Relaxed structures from a DFT study of the reaction Si3H8(g) + H* → SiH3* + Si2H6(g) (exchange with a surface group; the two bonds swap partners) at a surface Ge atom on H-covered Ge(111)

They can include metastable forms and reference structures, such as a clean host or a free molecule. Learned potentials proposed many of the starting structures, and made any amorphous part.

A slab (Ge72H26Si3), relaxed in r2SCAN+rVV10 with the first 27 atoms held:
101
Lattice="12.0007 0 0 -6.0004 10.3929 0 0 0 32.5" pbc="T T F"
H 0 0 6
H 4 0 6
H 8.001 0 6
H -2 3.464 6
H 2 3.464 6
H 6 3.464 6
H -4 6.929 6
H 0 6.929 6
H 4 6.929 6
Ge 0 0 7.54
Ge 4 0 7.54
Ge 8.001 0 7.54
Ge -2 3.464 7.54
Ge 2 3.464 7.54
Ge 6 3.464 7.54
Ge -4 6.929 7.54
Ge 0 6.929 7.54
Ge 4 6.929 7.54
Ge 0 2.309 8.357
Ge 4 2.309 8.357
Ge 8.001 2.309 8.357
Ge -2 5.774 8.357
Ge 2 5.774 8.357
Ge 6 5.774 8.357
Ge -4 9.238 8.357
Ge 0 9.238 8.357
Ge 4 9.238 8.357
Ge 0.002 2.308 10.795
Ge 4.002 2.308 10.795
Ge 8.003 2.307 10.794
Ge -1.997 5.771 10.795
Ge 2.002 5.772 10.795
Ge 6.001 5.772 10.794
Ge -3.998 9.238 10.794
Ge 0.003 9.237 10.794
Ge 4.002 9.237 10.794
Ge 2.004 1.154 11.615
Ge 6.004 1.152 11.613
Ge 10.004 1.152 11.612
Ge 0.006 4.615 11.614
Ge 4.003 4.616 11.615
Ge 8.004 4.616 11.608
Ge -1.997 8.082 11.607
Ge 2.004 8.081 11.612
Ge 6.004 8.081 11.609
Ge 2.006 1.153 14.063
Ge 6.006 1.151 14.059
Ge 10.006 1.15 14.058
Ge 0.008 4.614 14.061
Ge 4.004 4.614 14.063
Ge 8.005 4.615 14.052
Ge -1.995 8.08 14.051
Ge 2.007 8.08 14.058
Ge 6.006 8.079 14.053
Ge -1.995 3.461 14.87
Ge 2.007 3.46 14.894
Ge 6.008 3.461 14.875
Ge -3.992 6.924 14.867
Ge 0.005 6.926 14.868
Ge 4.009 6.925 14.875
Ge -5.993 10.386 14.875
Ge -1.993 10.387 14.874
Ge 2.007 10.388 14.877
Ge -1.996 3.461 17.308
Ge 2.009 3.458 17.344
Ge 6.011 3.461 17.316
Ge -3.991 6.923 17.305
Ge 0.004 6.926 17.307
Ge 4.013 6.925 17.316
Ge -5.992 10.382 17.315
Ge -1.993 10.384 17.315
Ge 2.009 10.387 17.319
Ge -0.003 2.298 18.093
Ge 4.019 2.297 18.102
Ge 8.011 2.304 18.1
Ge -1.991 5.768 18.093
Ge 2.007 5.781 18.09
Ge 6.015 5.77 18.098
Ge -3.99 9.227 18.098
Ge 0.009 9.231 18.099
Ge 4.01 9.231 18.102
H -0.046 2.284 19.633
H 4.054 2.276 19.64
H 8.017 2.307 19.642
H -1.992 5.77 19.635
H 1.995 5.825 19.63
H 6.035 5.78 19.639
H -3.989 9.208 19.639
H 0.009 9.224 19.641
H 4.014 9.228 19.645
H 4.009 4.485 20.944
H 2.115 1.22 20.982
H 0.287 4.465 21.105
H 0.005 0.99 22.127
Si 3.26 4.971 22.13
H 3.177 6.453 22.064
Si 1.335 1.652 22.169
Si 1.141 3.983 22.224
H 4.022 4.591 23.349
H 2.054 1.199 23.388
H 0.483 4.381 23.5

A slab (Ge72H26Si3), relaxed in r2SCAN+rVV10 with the first 27 atoms held:
101
Lattice="12.0007 0 0 -6.0004 10.3929 0 0 0 32.5" pbc="T T F"
H 0 0 6
H 4 0 6
H 8.001 0 6
H -2 3.464 6
H 2 3.464 6
H 6 3.464 6
H -4 6.929 6
H 0 6.929 6
H 4 6.929 6
Ge 0 0 7.54
Ge 4 0 7.54
Ge 8.001 0 7.54
Ge -2 3.464 7.54
Ge 2 3.464 7.54
Ge 6 3.464 7.54
Ge -4 6.929 7.54
Ge 0 6.929 7.54
Ge 4 6.929 7.54
Ge 0 2.309 8.357
Ge 4 2.309 8.357
Ge 8.001 2.309 8.357
Ge -2 5.774 8.357
Ge 2 5.774 8.357
Ge 6 5.774 8.357
Ge -4 9.238 8.357
Ge 0 9.238 8.357
Ge 4 9.238 8.357
Ge 0.003 2.309 10.794
Ge 4.004 2.308 10.794
Ge 8.004 2.308 10.794
Ge -1.997 5.772 10.795
Ge 2.003 5.772 10.795
Ge 6.003 5.771 10.794
Ge -3.996 9.236 10.794
Ge 0.003 9.236 10.795
Ge 4.003 9.236 10.795
Ge 2.005 1.152 11.608
Ge 6.005 1.153 11.61
Ge 10.006 1.153 11.609
Ge 0.005 4.618 11.614
Ge 4.005 4.617 11.612
Ge 8.005 4.617 11.611
Ge -1.994 8.08 11.613
Ge 2.004 8.08 11.614
Ge 6.006 8.08 11.609
Ge 2.008 1.15 14.052
Ge 6.008 1.151 14.056
Ge 10.009 1.151 14.054
Ge 0.008 4.618 14.061
Ge 4.007 4.615 14.058
Ge 8.008 4.615 14.057
Ge -1.991 8.079 14.06
Ge 2.007 8.078 14.061
Ge 6.009 8.077 14.053
Ge -1.991 3.459 14.873
Ge 2.009 3.457 14.872
Ge 6.009 3.46 14.875
Ge -3.991 6.924 14.875
Ge 0.008 6.925 14.888
Ge 4.011 6.924 14.875
Ge -5.99 10.386 14.867
Ge -1.992 10.389 14.872
Ge 2.01 10.389 14.87
Ge -1.989 3.457 17.313
Ge 2.011 3.452 17.312
Ge 6.012 3.459 17.316
Ge -3.989 6.922 17.316
Ge 0.009 6.926 17.335
Ge 4.015 6.924 17.317
Ge -5.987 10.384 17.305
Ge -1.989 10.388 17.312
Ge 2.013 10.39 17.309
Ge 0.01 2.296 18.091
Ge 4.013 2.303 18.1
Ge 8.014 2.303 18.097
Ge -1.992 5.762 18.104
Ge 2.018 5.761 18.085
Ge 6.014 5.766 18.102
Ge -3.987 9.232 18.097
Ge 0.014 9.243 18.1
Ge 4.014 9.235 18.092
H 0.006 2.28 19.631
H 4.016 2.3 19.642
H 8.017 2.299 19.639
H -2.007 5.749 19.646
H 2.042 5.741 19.625
H 6.02 5.763 19.644
H -3.986 9.234 19.639
H 4.021 9.247 19.633
H 0.019 9.275 19.641
H 0.085 7.04 20.879
H 1.746 3.668 21.311
H 3.79 6.876 21.261
H -0.594 3.694 21.899
Si 0.735 6.581 22.135
Si 0.743 4.244 22.243
H 2.903 8.925 22.174
Si 2.902 7.446 22.308
H -0.071 7.1 23.276
H 1.089 3.822 23.625
H 3.46 7.089 23.638

A slab (Ge72H26Si3), relaxed in r2SCAN+rVV10 with the first 27 atoms held:
101
Lattice="12.0007 0 0 -6.0004 10.3929 0 0 0 32.5" pbc="T T F"
H 0 0 6
H 4 0 6
H 8.001 0 6
H -2 3.464 6
H 2 3.464 6
H 6 3.464 6
H -4 6.929 6
H 0 6.929 6
H 4 6.929 6
Ge 0 0 7.54
Ge 4 0 7.54
Ge 8.001 0 7.54
Ge -2 3.464 7.54
Ge 2 3.464 7.54
Ge 6 3.464 7.54
Ge -4 6.929 7.54
Ge 0 6.929 7.54
Ge 4 6.929 7.54
Ge 0 2.309 8.357
Ge 4 2.309 8.357
Ge 8.001 2.309 8.357
Ge -2 5.774 8.357
Ge 2 5.774 8.357
Ge 6 5.774 8.357
Ge -4 9.238 8.357
Ge 0 9.238 8.357
Ge 4 9.238 8.357
Ge 0.001 2.311 10.794
Ge 4.002 2.309 10.794
Ge 8.003 2.309 10.794
Ge -1.998 5.773 10.794
Ge 2.002 5.773 10.795
Ge 6.003 5.773 10.794
Ge -3.997 9.236 10.795
Ge 0.002 9.237 10.795
Ge 4.001 9.237 10.795
Ge 2.001 1.154 11.605
Ge 6.004 1.154 11.61
Ge 10.004 1.153 11.61
Ge 0.003 4.62 11.614
Ge 4.004 4.618 11.611
Ge 8.004 4.617 11.611
Ge -1.994 8.08 11.614
Ge 2.002 8.08 11.615
Ge 6.004 8.082 11.61
Ge 2.001 1.153 14.048
Ge 6.006 1.153 14.055
Ge 10.006 1.152 14.055
Ge 0.005 4.62 14.061
Ge 4.006 4.617 14.057
Ge 8.006 4.617 14.057
Ge -1.991 8.078 14.061
Ge 2.003 8.079 14.063
Ge 6.006 8.082 14.056
Ge 4.002 -0.001 14.86
Ge -1.993 3.46 14.873
Ge 2.007 3.459 14.868
Ge 6.007 3.461 14.875
Ge -3.994 6.926 14.873
Ge 0.008 6.925 14.898
Ge 4.008 6.926 14.874
Ge -5.994 10.39 14.873
Ge 2.008 10.39 14.873
Ge 4.001 0.001 17.295
Ge -1.992 3.46 17.313
Ge 2.009 3.457 17.307
Ge 6.009 3.46 17.316
Ge -3.993 6.926 17.313
Ge 0.01 6.925 17.349
Ge 4.012 6.925 17.315
Ge -5.993 10.39 17.315
Ge 2.01 10.391 17.313
Ge 0.011 2.306 18.098
Ge 4.008 2.303 18.093
Ge 8.011 2.305 18.098
Ge -1.999 5.765 18.104
Ge 2.022 5.76 18.102
Ge 6.011 5.769 18.099
Ge -3.989 9.235 18.094
Ge 4.01 9.234 18.099
Ge 0 9.251 18.085
H 0.016 2.31 19.64
H 4.007 2.293 19.636
H 8.014 2.302 19.641
H -2.03 5.747 19.645
H 2.066 5.718 19.642
H 6.013 5.769 19.642
H -3.976 9.237 19.637
H 4.021 9.236 19.641
H -0.026 9.311 19.622
H -0.036 6.817 20.806
H 1.865 8.264 21.121
Si 0.748 7.572 21.821
H -1.271 10.057 21.872
H 2.487 5.054 22.724
Si -0.66 9.127 22.856
Si 1.629 6.072 23.384
H -1.752 8.403 23.557
H 0.096 9.921 23.857
H 0.528 5.378 24.097
H 2.449 6.806 24.381

A slab (Ge72H20Si), relaxed in r2SCAN+rVV10 with the first 27 atoms held:
93
Lattice="12.0007 0 0 -6.0004 10.3929 0 0 0 32.5" pbc="T T F"
H 0 0 6
H 4 0 6
H 8.001 0 6
H -2 3.464 6
H 2 3.464 6
H 6 3.464 6
H -4 6.929 6
H 0 6.929 6
H 4 6.929 6
Ge 0 0 7.54
Ge 4 0 7.54
Ge 8.001 0 7.54
Ge -2 3.464 7.54
Ge 2 3.464 7.54
Ge 6 3.464 7.54
Ge -4 6.929 7.54
Ge 0 6.929 7.54
Ge 4 6.929 7.54
Ge 0 2.309 8.357
Ge 4 2.309 8.357
Ge 8.001 2.309 8.357
Ge -2 5.774 8.357
Ge 2 5.774 8.357
Ge 6 5.774 8.357
Ge -4 9.238 8.357
Ge 0 9.238 8.357
Ge 4 9.238 8.357
Ge 0.002 2.309 10.794
Ge 4.002 2.308 10.794
Ge 8.003 2.308 10.794
Ge -1.998 5.773 10.794
Ge 2.002 5.772 10.794
Ge 6.003 5.773 10.794
Ge -3.998 9.237 10.794
Ge 0.002 9.237 10.794
Ge 4.002 9.237 10.794
Ge 2.004 1.153 11.611
Ge 6.004 1.153 11.612
Ge 10.005 1.153 11.612
Ge 0.004 4.617 11.611
Ge 4.005 4.617 11.611
Ge 8.004 4.617 11.611
Ge -1.997 8.082 11.611
Ge 2.004 8.081 11.611
Ge 6.005 8.082 11.611
Ge 2.006 1.151 14.058
Ge 6.007 1.152 14.058
Ge 10.007 1.152 14.058
Ge 0.006 4.616 14.056
Ge 4.007 4.616 14.056
Ge 8.007 4.616 14.058
Ge -1.994 8.08 14.057
Ge 2.007 8.08 14.056
Ge 6.007 8.08 14.057
Ge -1.992 3.46 14.875
Ge 2.008 3.461 14.873
Ge 6.008 3.46 14.875
Ge -3.992 6.924 14.876
Ge 0.008 6.925 14.872
Ge 4.008 6.925 14.872
Ge -5.992 10.389 14.876
Ge -1.992 10.389 14.876
Ge 2.008 10.389 14.875
Ge -1.99 3.459 17.316
Ge 2.01 3.466 17.315
Ge 6.01 3.46 17.316
Ge -3.991 6.924 17.318
Ge 0.017 6.92 17.313
Ge 4.004 6.919 17.313
Ge -5.99 10.388 17.317
Ge -1.99 10.387 17.318
Ge 2.01 10.388 17.316
Ge 0.013 2.305 18.099
Ge 4.01 2.305 18.099
Ge 8.012 2.304 18.099
Ge -1.986 5.768 18.097
Ge 2.011 5.768 18.133
Ge 6.009 5.768 18.099
Ge -3.989 9.232 18.101
Ge 0.012 9.23 18.099
Ge 4.011 9.229 18.096
H 0.012 2.304 19.641
H 4.015 2.307 19.641
H 8.014 2.303 19.641
H -1.982 5.765 19.64
H 6.014 5.764 19.641
H -3.986 9.231 19.643
H 0.016 9.232 19.641
H 4.01 9.228 19.639
Si 2.019 5.779 20.522
H 1.918 4.391 21.042
H 3.276 6.392 21.021
H 0.865 6.567 21.026
